Relaxed structures: amorphous Ni67Ta17La16

A learned potential made each cell by melting and quenching, and DFT then relaxed it at 0 K.

A cell of the glass, with its volume free (La16Ni65Ta16), relaxed in r2SCAN:
97
Lattice="11.4759 0 0 0 11.4759 0 0 0 11.4759" pbc="T T T"
Ni 8.513 5.558 0.134
Ni 3.465 7.488 0.119
Ni 10.619 10.455 0.2
Ni 9.889 8.18 0.281
Ni 10.45 1.478 0.351
Ni 3.191 2.906 0.454
Ta 0.864 3.834 0.453
Ta 1.042 8.589 0.602
Ni 5.897 10.915 0.615
Ni 1.485 6.178 0.766
Ta 8.002 9.567 0.831
La 1.554 0.438 0.853
Ni 5.462 4.146 1.041
Ni 7.47 7.304 1.232
Ni 3.562 9.875 1.205
Ni 5.163 6.516 1.433
La 7.877 2.579 1.46
Ni 10.089 4.377 1.738
Ta 3.302 4.964 2.11
Ni 9.536 11.369 2.107
La 4.712 1.225 2.347
Ni 2.982 7.71 2.326
Ni 11.137 9.653 2.396
Ni 7.272 11.177 2.633
La 10.489 6.767 2.781
Ni 0.896 4.637 2.901
Ni 2.502 2.753 3.026
La 5.492 8.947 3.032
La 11.145 2.021 3.073
La 7.184 5.536 3.286
Ta 1.959 9.719 3.433
Ni 4.916 3.974 3.742
Ni 1.642 6.685 3.858
Ni 8.575 1.045 4.013
Ni 9.036 3.47 3.971
Ni 4.303 6.307 4.024
Ni 2.229 0.587 4.203
Ni 6.746 2.659 4.546
La 8.728 9.228 4.539
Ni 0.038 8.829 4.687
Ni 3.333 8.256 4.877
Ni 4.138 2.13 5.017
Ta 2.68 4.705 4.974
Ni 3.979 10.704 4.956
Ni 1.581 2.579 5.345
La 10.979 0.148 5.613
Ni 5.688 7.539 5.57
La 6.417 0.212 5.711
Ni 7.793 4.329 5.872
La 10.867 4.415 5.957
Ni 10.206 7.107 5.991
Ni 8.649 2.119 6.122
Ta 5.474 5.201 6.087
Ni 1.974 10.044 6.131
Ni 7.86 6.735 6.183
Ta 1.395 7.305 6.2
Ni 7.038 9.066 6.748
Ta 2.851 0.992 6.761
Ni 3.518 3.466 6.992
Ni 3.689 6.716 7.001
Ta 4.329 9.083 6.984
Ni 11.232 9.014 7.108
Ni 8.973 10.562 7.416
Ni 1.803 5.096 7.479
Ni 1.059 2.485 7.693
La 6.185 2.802 7.83
Ni 6.31 7.055 8.067
Ta 9.073 8.208 8.073
Ni 11.317 6.671 8.174
Ni 2.045 8.658 8.25
Ni 3.501 10.852 8.386
La 8.602 5.143 8.491
Ni 4.486 5.185 8.609
Ni 4.424 1.487 8.881
La 0.352 10.989 8.919
La 9.179 1.571 9.184
Ni 0.25 4.525 9.236
Ni 4.327 7.583 9.252
La 6.442 10.275 9.302
Ta 2.671 3.513 9.375
Ni 2.23 1.118 9.574
Ta 2.018 6.563 9.632
Ni 11.432 8.458 9.792
Ni 9.179 9.827 9.944
Ni 0.32 2.346 10.047
Ni 7.971 7.614 10.252
Ta 3.207 9.484 10.315
Ni 5.011 3.39 10.353
Ni 7.363 3.742 10.503
Ta 6.003 6.019 10.586
Ni 6.317 1.47 10.67
Ta 10.764 6.191 10.795
Ni 4.064 0.262 10.857
Ni 9.972 3.787 10.871
Ni 3.57 5.189 11.074
Ni 8.284 0.269 11.426
Ni 5.659 8.473 11.383

A cell of the glass, with its volume free (La16Ni69Ta18), relaxed in r2SCAN:
103
Lattice="11.6759 0 0 0 11.6759 0 0 0 11.6759" pbc="T T T"
Ni 0.299 3.914 0.146
Ni 3.988 5.256 0.134
Ni 2.911 9.636 0.118
Ni 0.21 1.233 0.295
Ni 2.421 2.787 0.325
Ta 7.674 6.476 0.345
Ta 8.019 3.489 0.725
Ni 1.748 6.029 0.724
La 10.031 10.484 0.819
Ni 4.869 10.887 0.933
Ni 6.237 1.197 1.076
Ni 0.96 10.602 1.182
Ni 5.931 4.825 1.32
Ni 8.628 1.153 1.356
La 10.623 5.609 1.83
Ni 2.212 8.126 1.78
Ni 8.498 8.224 1.812
Ni 4.022 1.466 1.889
La 4.977 7.702 1.972
Ta 7.094 10.436 1.974
Ni 1.768 1.003 2.113
La 2.99 4.213 2.596
Ni 7.854 5.478 2.581
Ta 2.925 10.459 2.675
La 11.38 2.349 2.932
La 11.634 8.402 3.122
Ni 8.886 3.108 3.173
Ni 1.703 6.325 3.296
Ni 5.212 11.506 3.264
La 6.311 2.523 3.402
Ni 0.455 11.221 3.521
Ni 5.755 5.299 3.668
Ni 2.942 8.261 4.135
La 8.495 8.394 4.525
Ni 6.59 10.149 4.535
La 8.959 0.16 4.623
Ni 11.653 5.008 4.633
Ni 3.82 6.123 4.61
La 2.92 1.225 4.92
Ni 1.761 10.019 5.046
Ni 4.207 10.156 5.067
La 8.583 5.183 5.215
Ni 11.106 9.722 5.184
Ni 2.367 4.428 5.342
Ni 10.07 3.085 5.604
Ni 5.794 0.341 5.728
Ni 7.689 2.393 5.78
Ni 0.721 2.9 5.752
Ta 1.42 6.712 5.799
Ni 10.655 7.172 5.907
La 5.605 7.622 5.913
La 5.121 3.774 6.42
Ni 3.022 8.574 6.677
Ni 2.718 10.971 6.924
Ni 11.289 5.002 6.996
Ni 7.478 10.122 7.015
Ni 3.488 5.993 7.111
Ni 9.89 9.128 7.138
Ni 9.299 1.436 7.161
Ni 0.581 8.584 7.219
La 0.004 11.453 7.161
Ni 8.274 7.274 7.28
Ni 2.026 1.688 7.565
Ni 4.446 1.207 7.697
Ta 4.951 10.375 7.66
Ta 6.931 0.929 7.81
Ni 11.291 2.57 7.795
Ta 1.814 4.107 7.776
Ni 6.218 5.941 8.223
Ta 10.504 6.881 8.49
La 8.603 3.89 8.572
Ni 6.462 8.353 8.629
Ni 4.147 7.774 8.702
Ta 1.664 6.754 8.867
Ni 5.728 2.907 9.029
Ni 2.891 0.161 9.149
Ta 2.298 9.473 9.055
Ta 8.702 9.034 9.24
Ni 6.895 10.684 9.305
Ni 11.415 4.329 9.372
Ta 4.234 5.189 9.407
Ni 11.205 9.222 9.378
Ni 3.388 2.597 9.487
Ni 8.066 6.641 9.596
La 9.693 0.458 9.753
Ta 0.955 2.133 9.898
Ni 5.154 0.608 10.085
Ni 2.031 4.593 10.366
Ni 6.576 4.655 10.542
Ta 4.979 9.513 10.515
Ni 0.868 11.042 10.453
Ni 7.277 1.902 10.626
Ni 5.665 7.004 10.611
Ni 0.03 6.101 10.771
Ni 9.497 5.104 10.917
Ni 3.163 7.388 10.908
Ni 9.833 7.666 11.122
Ta 0.767 8.358 11.306
Ni 10.05 2.745 11.357
Ni 7.279 8.869 11.398
Ni 7.36 11.316 11.431
Ta 2.907 0.42 11.544
Ta 4.964 2.885 11.504

A cell of the glass, with its volume free (La16Ni65Ta16), relaxed in r2SCAN:
97
Lattice="11.4981 0 0 0 11.4981 0 0 0 11.4981" pbc="T T T"
Ni 5.662 10.492 0.149
Ni 10.959 8.327 0.245
Ni 6.527 5.388 0.254
Ta 5.028 8.111 0.322
Ni 5.079 3.373 0.583
Ni 3.192 10.057 0.599
Ni 2.674 4.154 0.775
Ni 8.91 4.878 0.949
Ni 6.068 1.165 1.037
La 9.003 10.863 1.106
La 3.126 1.37 1.455
Ni 8.938 8.011 1.527
Ta 0.854 10.127 1.521
Ni 2.74 7.885 1.645
Ni 10.116 2.887 1.717
Ta 4.29 5.608 1.69
Ni 0.924 3.032 1.781
La 0.055 6.091 2.092
Ta 7.216 6.503 2.232
Ni 6.816 8.976 2.15
Ni 0.096 0.888 2.429
Ni 10.827 8.604 2.645
Ni 7.012 0 2.826
La 6.84 3.201 2.758
Ni 4.95 7.615 3.008
La 4.599 10.31 3.126
Ni 9.116 4.579 3.313
Ta 2.37 4.109 3.507
Ni 1.852 11.162 3.619
Ni 8.78 9.539 3.717
Ni 2.994 6.491 3.814
Ni 9.044 7.093 3.823
Ni 11.314 3.707 3.874
Ni 4.729 4.538 3.906
Ta 1.807 8.658 3.876
Ni 11.027 10.493 3.899
Ni 1.579 1.942 4.056
La 9.443 1.425 4.295
Ni 7.352 5.541 4.632
Ni 11.202 7.584 4.741
Ta 6.803 8.262 4.764
La 4.749 1.638 5.036
Ni 7.108 10.781 4.982
Ni 1.004 5.514 5.103
Ni 5.246 6.395 5.146
Ni 3.926 8.312 5.259
Ni 0.519 0.437 5.599
Ta 10.052 5.408 5.567
Ni 8.251 3.635 5.838
Ni 2.605 10.443 5.801
Ni 5.902 4.043 5.94
Ni 9.207 8.141 5.966
Ni 9.319 10.624 6.045
Ta 0.016 9.599 6.136
Ta 0.53 2.945 6.2
Ni 1.721 7.674 6.173
Ni 5.222 10.045 6.273
Ni 2.561 1.442 6.364
La 3.29 5.285 6.713
Ni 7.388 9.406 6.961
Ni 10.344 1.115 7.214
Ni 11.176 7.113 7.173
Ni 5.378 7.803 7.239
La 7.433 6.23 7.444
La 7.338 0.815 7.475
Ni 4.508 2.536 7.489
Ni 0.307 4.841 7.643
Ta 3.249 8.958 7.69
Ni 4.072 11.431 7.713
Ni 6.847 3.316 7.979
Ta 9.463 3.426 7.962
Ni 2.19 3.077 8.196
Ni 0.848 8.898 8.35
Ni 9.772 5.815 8.522
La 1.406 0.224 8.627
Ni 1.865 6.773 8.702
La 9.474 9.458 8.91
Ni 0.004 2.551 8.972
Ta 5.977 9.422 9.115
Ni 4.106 7.508 9.454
Ni 9.793 0.912 9.602
Ni 11.142 7.331 9.632
La 4.699 4.663 9.692
Ni 7.947 4.74 9.734
Ni 6.495 7.044 9.897
Ni 3.776 10.032 9.903
La 4.717 1.242 9.952
Ni 7.482 11.201 10.162
La 0.257 4.815 10.514
Ni 1.9 2.605 10.657
Ta 1.851 8.418 10.704
Ni 0.081 10.477 10.697
Ta 8.833 6.774 10.913
La 8.087 2.533 11.034
Ni 2.914 6.321 11.189
Ni 7.434 8.825 11.216
Ta 11.401 1.39 11.472

A cell of the glass, with its volume free (La16Ni69Ta18), relaxed in r2SCAN:
103
Lattice="11.6731 0 0 0 11.6731 0 0 0 11.6731" pbc="T T T"
Ni 7.261 5.169 0.131
Ni 9.427 7.533 0.653
Ni 8.228 0.63 0.755
Ni 8.695 9.885 0.882
Ni 8.073 3.091 0.995
Ni 9.697 5.188 0.994
Ni 11.31 9.105 1.006
La 11.049 0.055 1.102
Ni 3.726 2.496 1.126
Ni 2.031 10.33 1.054
Ni 1.697 7.959 1.242
La 5.162 11.553 1.273
Ni 1.239 2.299 1.469
Ni 5.652 6.254 1.845
Ni 5.736 3.852 1.926
Ni 0.11 4.369 1.9
Ni 2.615 0.606 2.144
La 2.859 4.854 2.132
Ni 7.651 7.974 2.251
Ta 11.133 6.935 2.389
Ni 6.78 1.681 2.47
Ta 7.803 5.47 2.612
Ni 9.796 9.214 2.94
Ta 8.09 11.164 2.944
La 4.428 8.352 2.98
La 9.421 2.559 3.147
Ni 1.757 7.015 3.405
Ni 10.163 5.135 3.633
Ta 4.695 2.239 3.706
La 0.994 9.859 3.693
Ni 4.719 5.276 4.122
Ni 9.18 7.277 4.143
Ni 5.821 10.946 4.065
Ni 6.641 3.762 4.242
Ni 7.543 9.154 4.226
Ni 3.395 0.217 4.268
Ni 6.587 6.912 4.315
Ni 10.138 11.361 4.264
Ni 0.722 4.743 4.376
La 0.911 1.808 4.479
Ni 6.988 1.36 4.87
Ni 11.651 7.263 4.91
Ni 3.085 3.559 5.091
Ni 3.772 9.804 5.08
Ni 8.219 5.337 5.15
Ni 10.463 3.453 5.439
Ni 9.989 9.213 5.407
Ta 2.573 5.824 5.569
Ni 4.566 7.382 5.712
Ni 2.125 8.206 5.679
Ni 9.393 1.313 5.966
Ni 5.939 9.31 6.026
Ta 8.007 10.922 5.973
Ni 5.276 2.797 6.112
Ta 10.428 5.709 6.237
Ta 5.036 0.066 6.312
Ni 1.898 10.905 6.261
Ni 3.098 1.556 6.36
Ta 7.937 3.282 6.421
Ta 7.974 7.764 6.356
Ta 5.823 5.416 6.458
Ni 0.983 3.897 6.723
Ta 10.946 11.358 6.927
Ta 0.134 8.731 7.065
Ni 6.856 1.215 7.395
Ni 0.86 6.398 7.374
Ta 3.644 9.129 7.432
Ni 1.211 1.169 7.594
Ni 8.244 5.587 7.58
Ta 10.693 2.606 7.749
Ta 3.42 3.779 7.672
Ni 9.201 9.553 7.704
Ni 3.516 6.455 7.761
Ni 5.689 7.605 8.025
Ni 3.318 11.494 8.145
Ni 6.212 3.635 8.221
Ni 10.149 7.202 8.241
Ni 4.686 1.792 8.365
Ta 6.599 9.88 8.361
Ni 1.202 10.438 8.565
Ni 10.967 4.911 8.669
Ni 1.879 8.017 8.816
Ni 8.67 3.651 8.934
Ni 7.949 7.762 8.904
Ni 1.104 3.047 9.101
Ni 1.92 5.189 9.09
La 8.556 0.68 9.327
Ni 11.36 0.704 9.358
Ni 6.735 5.673 9.375
Ni 5.256 11.508 9.555
Ni 3.477 3.283 10.105
La 10.164 9.47 10.137
Ta 9.022 5.859 10.205
La 4.374 5.711 10.497
La 2.282 0.935 10.577
La 3.653 9.315 10.594
La 6.212 2.63 10.843
Ni 1.104 9.444 10.756
Ni 7.084 10.733 10.912
La 0.557 6.479 10.962
La 10.617 3.056 11.167
Ni 1.654 3.864 11.438
La 6.739 8.04 11.416

A cell of the glass, with its volume free (La16Ni65Ta16), relaxed in r2SCAN:
97
Lattice="11.4907 0 0 0 11.4907 0 0 0 11.4907" pbc="T T T"
Ta 4.26 1.29 0.054
Ni 2.018 2.573 0.138
Ni 6.133 11.085 0.224
Ni 10.376 7.869 0.262
Ni 1.316 8.821 0.26
Ni 2.103 11.244 0.52
Ni 3.188 7.255 0.726
La 11.308 1.451 0.915
Ni 1.508 5.061 0.893
La 10.227 5.187 0.978
Ni 7.698 3.733 1.216
Ni 5.978 8.868 1.234
Ni 4.056 3.39 1.543
Ni 8.156 7.44 1.546
Ni 11.307 9.875 1.582
Ni 4.334 10.725 1.692
Ni 2.992 1.333 2.201
La 6.037 5.551 2.218
La 8.509 9.993 2.199
Ni 2.275 9.536 2.286
Ta 1.177 7.317 2.353
Ni 3.099 5.676 2.573
Ta 1.769 3.491 2.772
Ni 10.255 7.696 2.758
Ta 4.203 8.24 2.792
La 5.929 1.776 2.876
Ni 1.261 11.484 2.901
Ni 6.704 7.999 3.43
Ni 10.407 11.316 3.401
Ni 11.464 5.381 3.465
Ni 5.957 10.288 3.463
Ni 0.11 1.866 3.707
Ni 0.324 9.423 3.834
La 9.074 3.25 3.874
Ni 3.767 3.938 4.141
Ta 3.545 11.057 4.121
Ni 8.073 0.143 4.379
Ni 4.328 6.375 4.472
Ni 2.409 1.791 4.613
Ta 8.727 6.962 4.594
Ni 6.065 4.232 4.754
Ni 11.439 7.381 4.896
Ni 0.481 3.636 5.114
Ta 2.037 5.611 5.088
Ta 2.347 8.578 5.149
Ni 4.936 8.802 5.106
Ni 10.064 1.056 5.366
Ni 7.434 9.16 5.425
Ta 9.79 9.729 5.351
Ta 0.861 11.344 5.357
Ni 4.755 2.123 5.466
Ni 6.372 6.751 5.496
Ni 10.449 5.275 5.692
Ta 5.953 11.353 5.664
Ni 7.207 2.204 5.904
Ni 8.009 4.908 5.9
Ni 2.584 3.481 6.286
Ni 3.766 7.082 6.669
Ni 3.762 10.382 6.651
Ni 8.297 0.052 6.775
Ni 0.626 1.931 6.75
Ni 0.328 9.235 6.757
Ni 1.257 6.996 6.978
Ta 3.229 1.191 7.134
Ta 9.393 2.586 7.176
La 5.357 4.473 7.238
Ni 8 7.213 7.184
Ta 10.348 7.22 7.221
Ni 10.714 11.401 7.362
Ta 0.336 4.427 7.711
Ni 9.118 9.492 7.75
La 5.843 8.544 7.794
Ni 9.154 4.995 7.884
Ni 2.679 5.331 7.852
Ni 2.511 8.787 7.883
Ni 1.595 11.041 7.857
La 6.315 0.651 8.621
Ni 2.352 3.062 8.616
Ni 7.491 3.11 8.945
Ni 9.333 0.931 9.049
Ta 0.285 1.757 9.136
Ni 4.039 7.015 9.104
Ni 4.523 2.311 9.283
Ni 9.309 7.667 9.402
Ni 9.889 3.377 9.544
Ni 10.448 5.706 9.714
Ni 2.53 0.896 9.78
La 11.282 10.037 9.79
La 1.25 6.878 9.96
La 7.425 5.694 10.214
Ni 0.638 4.022 10.265
La 3.716 9.682 10.39
La 7.889 9.277 10.549
La 3.767 4.721 10.684
Ni 5.477 7.383 10.996
Ni 5.954 3.201 11.086
La 8.092 1.621 11.366

A cell of the glass, with its volume free (La16Ni69Ta18), relaxed in r2SCAN:
103
Lattice="11.6971 0 0 0 11.6971 0 0 0 11.6971" pbc="T T T"
Ni 6.991 4.391 0.071
La 7.158 7.728 0.138
Ni 6.079 0.188 0.21
Ni 4.315 7.643 0.47
Ta 0.537 10.621 0.619
Ta 3.319 0.107 0.753
Ni 3.428 2.666 1.141
Ta 4.786 5.246 1.146
Ni 10.243 8.404 1.141
Ni 10.461 0.717 1.217
Ni 2.738 9.293 1.244
Ni 2.168 4.64 1.302
La 9.718 5.481 1.294
Ni 1.146 1.366 1.408
Ni 0.533 6.444 1.615
Ni 10.79 2.921 1.949
Ni 5.811 3.293 2.101
Ni 7.185 5.38 2.225
Ni 5.009 1.024 2.287
Ni 0.846 8.629 2.344
La 8.075 2.052 2.667
Ni 5.614 7.107 2.657
Ni 8.157 7.558 2.654
Ni 10.849 10.391 2.665
Ta 2.915 6.828 2.767
La 5.217 9.818 2.773
Ni 1.716 11.069 2.918
Ni 3.688 4.179 3.088
Ta 0.659 4.4 3.225
Ta 2.598 1.816 3.385
Ni 10.491 7.96 3.372
Ta 11.351 1.004 3.59
Ni 2.817 9.077 3.838
La 8.484 10.102 3.814
Ni 4.837 2.389 4.228
Ni 0.822 6.747 4.186
Ni 10.338 3.249 4.393
Ni 3.781 0.018 4.507
Ni 6.779 7.812 4.689
Ta 0.403 9.336 4.678
La 6.066 4.929 4.786
Ni 4.409 7.322 4.784
La 9.462 6.082 4.853
Ni 0.96 2.704 5.008
Ni 9.023 1.153 5.055
Ta 2.685 4.765 5.185
Ni 10.653 11.168 5.497
Ni 5.019 9.629 5.634
Ni 0.096 4.821 5.81
Ni 9.883 8.832 5.843
Ni 2.649 10.081 5.919
Ta 1.397 0.358 6.017
La 6.314 0.746 6.008
Ni 3.158 2.126 5.966
Ta 2.488 7.739 6.215
Ni 10.969 1.705 6.335
Ni 7.513 9.513 6.274
Ni 11.655 7.243 6.51
Ni 8.191 7.298 6.847
Ni 4.177 5.912 6.912
Ni 3.993 11.662 7.028
La 8.961 3.287 7.069
Ta 5.8 7.802 7.135
Ni 0.229 9.655 7.135
Ni 1.741 5.707 7.279
Ni 6.797 5.323 7.413
Ta 1.076 3.154 7.471
Ni 3.893 9.351 7.81
Ni 6.061 10.37 7.923
La 4.461 3.168 8.05
La 9.182 11.075 8.049
Ni 10.019 8.435 8.126
Ni 0.125 0.323 8.22
Ni 2.399 1.258 8.317
Ni 2.016 10.569 8.309
Ni 11.404 4.969 8.394
Ni 3.081 7.328 8.732
Ni 10.771 2.346 8.806
Ta 0.581 7.594 8.946
Ni 7.657 8.58 8.898
La 9.002 5.877 9.215
Ni 6.893 3.434 9.329
Ni 2.006 5.117 9.403
Ni 6.612 0.999 9.473
Ni 5.191 8.633 9.644
Ta 4.445 11.517 9.551
La 5.265 5.852 9.693
Ni 0.062 9.965 9.739
Ni 6.697 10.388 10.209
Ni 1.676 0.025 10.335
Ta 2.691 9.293 10.382
Ni 10.967 0.493 10.492
Ni 10.066 8.04 10.453
Ni 3.218 1.809 10.551
Ni 11.612 5.991 10.725
La 8.792 2.306 10.875
La 0.667 3.164 10.962
Ni 3.526 4.147 10.952
Ta 5.477 2.413 11.376
Ta 2.309 6.509 11.409
Ni 0.512 8.254 11.511
Ni 4.795 9.935 11.642
La 8.966 10.458 11.629
